Relaxed structures from a DFT study of an adlayer of HCOO on Rh(211)

They can include metastable forms and reference structures, such as a clean host or a free molecule. Learned potentials proposed many of the starting structures, and made any amorphous part.

A slab (C12H12O24Rh72), relaxed in rev-vdW-DF2 with the first 36 atoms held:
120
Lattice="10.4379 0 0 -2.0876 10.227 0 0 0 25" pbc="T T F"
Rh 9.394 0.852 6
Rh 7.307 2.557 6
Rh 5.219 4.261 6
Rh 3.131 5.966 6
Rh 1.044 7.67 6
Rh -1.044 9.375 6
Rh 3.479 0 6.778
Rh 1.392 1.704 6.778
Rh -0.696 3.409 6.778
Rh 7.654 5.114 6.778
Rh 5.567 6.818 6.778
Rh 3.479 8.523 6.778
Rh 5.915 0.852 7.556
Rh 3.827 2.557 7.556
Rh 1.74 4.261 7.556
Rh -0.348 5.966 7.556
Rh 8.002 7.67 7.556
Rh 5.915 9.375 7.556
Rh 0 0 8.334
Rh 8.35 1.704 8.334
Rh 6.263 3.409 8.334
Rh 4.175 5.114 8.334
Rh 2.088 6.818 8.334
Rh 0 8.523 8.334
Rh 2.436 0.852 9.112
Rh 0.348 2.557 9.112
Rh 8.698 4.261 9.112
Rh 6.611 5.966 9.112
Rh 4.523 7.67 9.112
Rh 2.436 9.375 9.112
Rh 6.959 0 9.89
Rh 4.871 1.704 9.89
Rh 2.783 3.409 9.89
Rh 0.696 5.114 9.89
Rh -1.392 6.818 9.89
Rh 6.959 8.523 9.89
Rh 3.11 5.959 10.65
Rh 9.374 0.845 10.658
Rh 7.29 2.547 10.658
Rh 5.204 4.25 10.651
Rh 1.023 7.66 10.659
Rh -1.062 9.365 10.656
Rh 1.396 1.69 11.412
Rh -0.692 3.394 11.418
Rh 7.663 5.098 11.417
Rh 5.577 6.81 11.407
Rh 3.484 8.509 11.413
Rh 1.394 10.211 11.414
Rh 5.911 0.834 12.229
Rh 3.825 2.538 12.233
Rh 1.742 4.242 12.238
Rh -0.343 5.939 12.239
Rh 8.005 7.651 12.229
Rh 5.912 9.356 12.23
Rh 0.007 0.023 12.946
Rh 4.196 5.154 12.907
Rh 2.094 6.844 12.949
Rh 8.353 1.728 12.964
Rh 6.273 3.433 12.954
Rh 0.004 8.543 12.958
Rh 2.472 0.847 13.716
Rh 0.386 2.558 13.713
Rh 8.746 4.26 13.73
Rh 6.661 5.967 13.712
Rh 4.564 7.672 13.72
Rh 2.475 9.373 13.71
Rh 4.799 1.567 14.584
Rh 2.7 3.258 14.568
Rh 0.633 4.971 14.621
Rh 8.988 6.692 14.581
Rh 6.887 8.389 14.579
Rh 4.804 10.104 14.578
O 3.813 4.985 14.928
O 7.978 1.586 15.038
O 5.89 3.279 15.014
O 1.726 6.681 15.009
O -0.363 8.402 15.027
O 7.974 10.098 15.002
O 2.16 0.251 15.676
O 0.083 1.94 15.661
O 8.438 3.658 15.692
O 6.334 5.357 15.658
O 4.243 7.029 15.676
O 2.166 8.758 15.654
C 10.154 0.774 15.916
C 5.962 4.201 15.918
C 3.932 5.843 15.888
C 1.863 7.584 15.929
C -0.222 9.299 15.949
C 8.078 2.497 15.954
O 4.458 1.019 16.495
O 8.617 6.149 16.48
O 6.516 7.879 16.491
O 4.425 9.569 16.476
O 2.925 3.132 16.552
O 0.404 4.463 16.587
H 9.905 0.469 16.943
H 5.701 3.892 16.942
H 3.695 5.487 16.901
H 7.839 2.193 16.984
H 1.694 7.267 16.966
H -0.38 8.975 16.986
H 1.451 1.881 17.267
C 2.339 2.466 17.533
C 4.966 1.402 17.632
C -1.211 6.414 17.597
C 7.13 8.184 17.596
C 4.971 9.873 17.614
C 1.026 4.802 17.688
O -0.216 7.094 17.802
O 8.127 8.87 17.771
O 8.025 0.359 17.853
O 5.84 2.233 17.854
O 2.026 5.486 17.855
H 8.701 5.903 18.438
H 4.423 9.361 18.441
H 4.5 0.832 18.465
H 6.61 7.703 18.459
H 0.512 4.338 18.561
O 2.765 2.545 18.675

A slab (C12H12O24Rh72), relaxed in rev-vdW-DF2 with the first 36 atoms held:
120
Lattice="10.4379 0 0 -2.0876 10.227 0 0 0 25" pbc="T T F"
Rh 9.394 0.852 6
Rh 7.307 2.557 6
Rh 5.219 4.261 6
Rh 3.131 5.966 6
Rh 1.044 7.67 6
Rh -1.044 9.375 6
Rh 3.479 0 6.778
Rh 1.392 1.704 6.778
Rh -0.696 3.409 6.778
Rh 7.654 5.114 6.778
Rh 5.567 6.818 6.778
Rh 3.479 8.523 6.778
Rh 5.915 0.852 7.556
Rh 3.827 2.557 7.556
Rh 1.74 4.261 7.556
Rh -0.348 5.966 7.556
Rh 8.002 7.67 7.556
Rh 5.915 9.375 7.556
Rh 0 0 8.334
Rh 8.35 1.704 8.334
Rh 6.263 3.409 8.334
Rh 4.175 5.114 8.334
Rh 2.088 6.818 8.334
Rh 0 8.523 8.334
Rh 2.436 0.852 9.112
Rh 0.348 2.557 9.112
Rh 8.698 4.261 9.112
Rh 6.611 5.966 9.112
Rh 4.523 7.67 9.112
Rh 2.436 9.375 9.112
Rh 6.959 0 9.89
Rh 4.871 1.704 9.89
Rh 2.783 3.409 9.89
Rh 0.696 5.114 9.89
Rh -1.392 6.818 9.89
Rh 6.959 8.523 9.89
Rh 9.375 0.845 10.657
Rh 7.289 2.547 10.659
Rh 5.204 4.25 10.653
Rh 3.109 5.958 10.652
Rh 1.023 7.661 10.659
Rh -1.061 9.367 10.656
Rh 1.396 1.691 11.412
Rh -0.692 3.394 11.417
Rh 7.662 5.098 11.415
Rh 5.575 6.81 11.407
Rh 3.482 8.51 11.413
Rh 1.395 10.212 11.415
Rh 5.913 0.833 12.229
Rh 3.826 2.54 12.232
Rh 1.741 4.242 12.238
Rh -0.344 5.94 12.236
Rh 8.004 7.65 12.224
Rh 5.909 9.359 12.226
Rh 0.005 0.021 12.949
Rh 4.195 5.154 12.914
Rh 8.355 1.729 12.962
Rh 6.272 3.432 12.96
Rh 2.093 6.844 12.953
Rh 0.006 8.544 12.958
Rh 2.475 0.854 13.713
Rh 0.388 2.56 13.715
Rh 8.746 4.26 13.725
Rh 6.657 5.963 13.708
Rh 4.558 7.675 13.719
Rh 2.479 9.375 13.714
Rh 6.892 8.395 14.545
Rh 4.805 1.57 14.582
Rh 2.705 3.268 14.571
Rh 0.633 4.976 14.618
Rh 8.987 6.693 14.573
Rh 4.803 10.102 14.593
O 3.808 4.998 14.939
O 7.989 1.578 15.033
O 5.892 3.276 15.025
O 1.709 6.695 15.019
O -0.369 8.415 15.034
O 7.984 10.099 15.023
O 2.167 0.267 15.678
O 0.095 1.945 15.674
O 8.441 3.653 15.682
O 6.331 5.356 15.656
O 4.228 7.046 15.674
O 2.166 8.768 15.664
C 10.193 0.773 15.931
C 8.092 2.49 15.948
C 5.965 4.201 15.927
C 3.926 5.861 15.897
C 1.829 7.604 15.934
C -0.239 9.322 15.943
O 6.503 7.852 16.407
O 4.453 1.018 16.486
O 8.629 6.123 16.468
O 4.461 9.589 16.52
O 2.939 3.158 16.559
O 0.387 4.471 16.58
H 3.707 5.513 16.918
H 9.961 0.487 16.966
H 7.864 2.189 16.98
H 5.713 3.905 16.957
H 1.621 7.298 16.97
H -0.406 8.992 16.981
H 1.451 1.941 17.297
C 2.361 2.5 17.549
C 4.999 1.369 17.615
C -1.265 6.406 17.615
C 7.081 8.042 17.572
H 7.972 8.701 17.594
C 5.081 9.873 17.624
C 0.992 4.829 17.685
O 8.192 0.306 17.79
O 5.91 2.163 17.821
O 1.96 5.555 17.854
O -0.407 7.247 17.875
H 8.726 5.776 18.415
H 4.526 0.815 18.455
H 4.568 9.398 18.49
H 0.492 4.344 18.557
O 6.647 7.502 18.575
O 2.812 2.559 18.681
